Relaxed structures: Fm-3m LiF(100) on P4/nmm AgLaOS(102)

6 cells of LiF(100) on 1 of AgLaOS(102), with [001] along [010]; the film is strained by +2.2% and +1.8% in the plane and −1.1% along its normal. The learned potential PET-MAD placed the film on the substrate, for up to three pairs of terminations. DFT then relaxed up to 6 Å on each side of the interface, with the rest of the substrate held and the rest of the film rigid, and the same atoms of each slab alone.

The interface (12 Ag, 54 F, 12 La, 54 Li, 12 O and 12 S atoms), relaxed in r2SCAN+rVV10:
156
Lattice="4.0521 0 0 0 12.118 0 0 0 48" pbc="T T F"
O 0.002 4.626 6.766
S 0.002 1.232 7.03
Ag 0.003 10.714 7.061
La 2.024 3.716 7.499
La 0 6.855 7.499
S 2.029 9.266 7.622
Ag 2.027 0.139 8.213
O 2.026 5.942 8.249
Ag 4.051 1.325 9.721
O 0.001 7.306 9.755
S 0.005 3.929 10.063
La 4.05 9.608 10.393
La 2.025 6.397 10.601
S 2.028 12.057 10.875
Ag 2.025 2.601 11.237
O 2.026 8.682 11.209
Ag 0 3.988 12.719
O 0 10.047 12.719
S 0 6.635 13.063
La 0 0.2 13.402
La 2.026 9.132 13.542
S 2.026 2.696 13.881
Ag 2.026 5.343 14.225
O 2.026 11.402 14.225
O 0 0.639 15.731
Ag 0 6.698 15.731
S 0 9.345 16.075
La 0 2.909 16.414
La 2.026 11.842 16.555
S 2.026 5.406 16.894
O 2.026 1.994 17.238
Ag 2.026 8.053 17.238
O 4.051 3.358 18.741
Ag 4.05 9.414 18.749
S 0 12.073 19.054
La 4.05 5.625 19.387
La 2.025 2.427 19.567
S 2.025 8.094 19.906
O 2.024 4.724 20.224
Ag 2.024 10.786 20.194
O 4.049 6.064 21.782
Ag 4.05 11.949 21.785
S 4.051 2.713 22.225
La 2.023 5.161 22.523
La 4.048 8.303 22.463
S 2.024 10.775 22.844
Ag 2.025 1.367 22.897
O 2.022 7.431 23.222
F 2.014 5.23 25.21
Li 2.019 7.579 25.181
F 4.043 7.498 25.329
Li 2.015 11.413 25.42
Li 4.042 1.339 25.529
F 2.015 1.376 25.501
Li 2.014 3.295 25.607
F 4.04 3.38 25.56
Li 4.046 5.336 25.569
F 2.015 9.465 25.616
F 4.042 11.49 25.58
Li 4.042 9.569 25.663
F 4.041 5.428 27.429
F 2.015 7.373 27.427
Li 4.043 7.447 27.408
Li 2.014 1.321 27.495
F 4.041 1.384 27.506
F 2.014 3.417 27.496
Li 4.04 3.365 27.496
Li 2.016 5.434 27.491
Li 2.015 9.436 27.497
F 4.041 9.429 27.53
F 2.015 11.479 27.521
Li 4.041 11.49 27.497
F 2.014 5.413 29.444
Li 2.014 7.426 29.437
F 4.041 7.414 29.439
F 2.014 1.383 29.462
Li 4.039 1.369 29.464
Li 2.013 3.39 29.458
F 4.04 3.407 29.453
Li 4.04 5.423 29.452
F 2.015 9.43 29.461
Li 4.039 9.438 29.462
Li 2.013 11.461 29.459
F 4.04 11.471 29.468
Li 2.014 1.371 31.423
F 4.04 1.371 31.423
F 2.014 3.391 31.423
Li 4.04 3.391 31.423
Li 2.014 5.41 31.423
F 4.04 5.41 31.423
F 2.014 7.43 31.423
Li 4.04 7.43 31.423
Li 2.014 9.45 31.423
F 4.04 9.45 31.423
F 2.014 11.469 31.423
Li 4.04 11.469 31.423
F 2.014 1.371 33.385
Li 4.04 1.371 33.385
Li 2.014 3.391 33.385
F 4.04 3.391 33.385
F 2.014 5.41 33.385
Li 4.04 5.41 33.385
Li 2.014 7.43 33.385
F 4.04 7.43 33.385
F 2.014 9.45 33.385
Li 4.04 9.45 33.385
Li 2.014 11.469 33.385
F 4.04 11.469 33.385
Li 2.014 1.371 35.348
F 4.04 1.371 35.348
F 2.014 3.391 35.348
Li 4.04 3.391 35.348
Li 2.014 5.41 35.348
F 4.04 5.41 35.348
F 2.014 7.43 35.348
Li 4.04 7.43 35.348
Li 2.014 9.45 35.348
F 4.04 9.45 35.348
F 2.014 11.469 35.348
Li 4.04 11.469 35.348
F 2.014 1.371 37.31
Li 4.04 1.371 37.31
Li 2.014 3.391 37.31
F 4.04 3.391 37.31
F 2.014 5.41 37.31
Li 4.04 5.41 37.31
Li 2.014 7.43 37.31
F 4.04 7.43 37.31
F 2.014 9.45 37.31
Li 4.04 9.45 37.31
Li 2.014 11.469 37.31
F 4.04 11.469 37.31
Li 2.02 1.373 39.288
F 4.04 1.371 39.275
F 2.014 3.39 39.275
Li 4.046 3.393 39.288
Li 2.02 5.412 39.288
F 4.04 5.41 39.275
F 2.014 7.429 39.275
Li 4.046 7.432 39.288
F 4.04 9.449 39.275
Li 2.02 9.451 39.288
F 2.014 11.469 39.275
Li 4.046 11.471 39.288
Li 4.042 1.369 41.201
Li 2.016 3.389 41.201
Li 4.042 5.409 41.201
Li 2.016 7.428 41.201
Li 4.042 9.448 41.201
Li 2.016 11.468 41.201
F 2.016 1.371 41.28
F 4.042 3.391 41.28
F 2.016 5.411 41.28
F 4.042 7.43 41.28
F 2.016 9.45 41.28
F 4.042 11.47 41.28

The strained slab of Fm-3m LiF(100) alone (54 F and 54 Li atoms), relaxed in r2SCAN+rVV10:
108
Lattice="4.0521 0 0 0 12.118 0 0 0 28.8" pbc="T T F"
F 2.013 1.377 6.521
F 4.039 3.396 6.521
F 2.013 5.415 6.52
F 4.038 7.436 6.52
F 2.013 9.457 6.52
F 4.039 11.475 6.521
Li 4.037 1.375 6.581
Li 2.012 3.395 6.58
Li 4.036 5.414 6.579
Li 2.013 7.434 6.579
Li 4.036 9.455 6.58
Li 2.011 11.473 6.58
Li 2.013 1.376 8.498
F 4.038 1.377 8.51
F 2.012 3.397 8.51
Li 4.039 3.395 8.497
Li 2.011 5.415 8.498
F 4.039 5.417 8.51
F 2.012 7.436 8.51
Li 4.04 7.434 8.498
Li 2.012 9.455 8.498
F 4.039 9.456 8.51
F 2.012 11.475 8.511
Li 4.038 11.473 8.498
F 2.012 1.378 10.473
Li 4.037 1.377 10.474
Li 2.011 3.396 10.474
F 4.038 3.397 10.474
F 2.012 5.417 10.474
Li 4.036 5.416 10.475
Li 2.011 7.436 10.474
F 4.038 7.437 10.474
F 2.012 9.456 10.474
Li 4.036 9.454 10.476
Li 2.01 11.476 10.474
F 4.038 11.476 10.474
Li 2.011 1.378 12.441
F 4.037 1.378 12.441
F 2.011 3.398 12.441
Li 4.037 3.398 12.441
Li 2.011 5.417 12.441
F 4.037 5.417 12.441
F 2.011 7.437 12.441
Li 4.037 7.437 12.441
Li 2.011 9.457 12.441
F 4.037 9.457 12.441
F 2.011 11.476 12.441
Li 4.037 11.476 12.441
F 2.011 1.378 14.403
Li 4.037 1.378 14.403
Li 2.011 3.398 14.403
F 4.037 3.398 14.403
F 2.011 5.417 14.403
Li 4.037 5.417 14.403
Li 2.011 7.437 14.403
F 4.037 7.437 14.403
F 2.011 9.457 14.403
Li 4.037 9.457 14.403
Li 2.011 11.476 14.403
F 4.037 11.476 14.403
Li 2.011 1.378 16.366
F 4.037 1.378 16.366
F 2.011 3.398 16.366
Li 4.037 3.398 16.366
Li 2.011 5.417 16.366
F 4.037 5.417 16.366
F 2.011 7.437 16.366
Li 4.037 7.437 16.366
Li 2.011 9.457 16.366
F 4.037 9.457 16.366
F 2.011 11.476 16.366
Li 4.037 11.476 16.366
F 2.011 1.378 18.328
Li 4.037 1.378 18.328
Li 2.011 3.398 18.328
F 4.037 3.398 18.328
F 2.011 5.417 18.328
Li 4.037 5.417 18.328
Li 2.011 7.437 18.328
F 4.037 7.437 18.328
F 2.011 9.457 18.328
Li 4.037 9.457 18.328
Li 2.011 11.476 18.328
F 4.037 11.476 18.328
Li 2.017 1.38 20.306
F 4.037 1.377 20.294
F 2.011 3.397 20.294
Li 4.043 3.4 20.306
Li 2.017 5.419 20.306
F 4.037 5.417 20.294
F 2.011 7.436 20.294
Li 4.043 7.439 20.306
Li 2.017 9.459 20.306
F 4.037 9.456 20.294
F 2.011 11.476 20.294
Li 4.043 11.478 20.306
Li 4.04 1.376 22.219
Li 2.014 3.396 22.219
Li 4.04 5.416 22.219
Li 2.014 7.435 22.219
Li 4.04 9.455 22.219
Li 2.014 11.475 22.219
F 2.013 1.378 22.298
F 4.039 3.398 22.298
F 2.013 5.418 22.298
F 4.039 7.437 22.298
F 2.013 9.457 22.298
F 4.039 11.477 22.298
